Relaxed structures from a DFT study of the aqueous cleavage of the Si-O bond of Si(OH)2F-OH by H3PO4; 3 further explicit waters

They can include metastable forms and fragments. Learned potentials proposed many of the starting structures.

The reactants' complex (1 F, 12 H, 10 O, 1 P and 1 Si atoms, singlet), relaxed in B3LYP-D4 in a continuum of water:
25
pbc="F F F"
O -1.999 -1.075 -1.366
Si -1.845 -1.646 0.164
O -2.429 -0.627 1.272
F -2.759 -2.961 0.3
O -0.327 -2.153 0.359
O 1.766 0.534 -2.171
P 1.584 0.815 -0.654
O 0.233 1.6 -0.541
O 2.776 1.783 -0.269
O 1.658 -0.373 0.244
O -0.004 -0.931 -3.25
O -0.864 1.481 1.811
O 1.158 0.144 2.926
H -2.768 -0.533 -1.605
H -1.919 0.195 1.501
H 0.427 -1.505 0.306
H 1.052 -0.075 -2.616
H -0.196 1.623 0.38
H 2.82 2.62 -0.766
H -0.736 -1.031 -2.595
H 0.326 -1.83 -3.408
H -0.137 1.095 2.375
H -1.175 2.287 2.251
H 1.88 0.65 3.33
H 1.477 -0.088 2.024

The products' complex (1 F, 12 H, 10 O, 1 P and 1 Si atoms, singlet), relaxed in B3LYP-D4 in a continuum of water:
25
pbc="F F F"
O 0.099 2.254 0.19
Si -1.055 1.403 -0.517
O -0.991 1.499 -2.141
F -2.507 1.94 -0.109
O 1.393 1.202 2.205
O 0.989 -1.246 -0.957
P -0.371 -1.564 -0.264
O -1.223 -2.314 -1.331
O -0.293 -2.306 1.015
O -1.087 -0.161 -0.034
O -1.675 -0.925 -3.453
O -0.058 -0.768 3.28
O 2.862 -0.276 0.459
H 0.584 1.903 1
H -0.215 1.887 -2.576
H 0.84 0.516 2.678
H 1.75 -0.849 -0.376
H -1.42 -1.799 -2.196
H 1.77 1.778 2.888
H -1.502 -0.009 -3.147
H -2.61 -0.936 -3.712
H -0.949 -0.493 3.546
H -0.192 -1.354 2.496
H 2.431 0.311 1.131
H 3.427 0.307 -0.073

An intermediate (1 F, 12 H, 10 O, 1 P and 1 Si atoms, singlet), relaxed in B3LYP-D4 in a continuum of water:
25
pbc="F F F"
O 1.485 1.222 -1.403
Si -0.104 0.699 -1.53
O -0.43 -0.874 -2.002
F -0.206 1.248 -3.155
O -1.349 1.734 -1.071
O -0.017 0.096 0.154
P -0.37 0.498 1.593
O -1.259 1.804 1.509
O 0.942 0.886 2.36
O -1.067 -0.58 2.368
O -0.837 -2.989 1.794
O 2.547 2.252 0.872
O -0.435 -3.183 -0.659
H 1.826 1.632 -2.212
H -0.531 -0.992 -2.958
H -1.674 2.335 -1.757
H -0.668 -3.065 0.748
H -1.474 2.001 0.549
H 1.587 1.474 1.828
H -1.127 -3.717 -1.08
H -0.917 -1.967 2.048
H 2.371 3.205 0.895
H 2.207 1.941 -0.007
H -0.058 -3.351 2.252
H -0.442 -2.306 -1.136

An intermediate (1 F, 12 H, 10 O, 1 P and 1 Si atoms, singlet), relaxed in B3LYP-D4 in a continuum of water:
25
pbc="F F F"
O -1.084 2.486 1.084
Si -0.429 1.475 -0.038
O 0.771 1.87 -1.103
F -1.678 1.813 -1.137
O 1.006 1.104 1.171
O 0.74 -1.613 -1.12
P -0.52 -1.616 -0.172
O -1.664 -2.213 -1.051
O -0.322 -2.369 1.092
O -0.916 -0.127 0.081
O -2.789 -0.375 -2.483
O 0.406 -0.59 3.06
O 2.873 -0.434 -0.046
H -0.573 2.629 1.894
H 0.461 2.132 -1.982
H 1.784 0.654 0.748
H 1.586 -1.251 -0.724
H -2.114 -1.536 -1.672
H 0.761 0.518 1.965
H -2.501 -0.355 -3.409
H -2.439 0.45 -2.086
H 0.088 -1.315 2.467
H -0.358 -0.346 3.605
H 3.436 -0.963 0.543
H 3.475 -0.027 -0.689
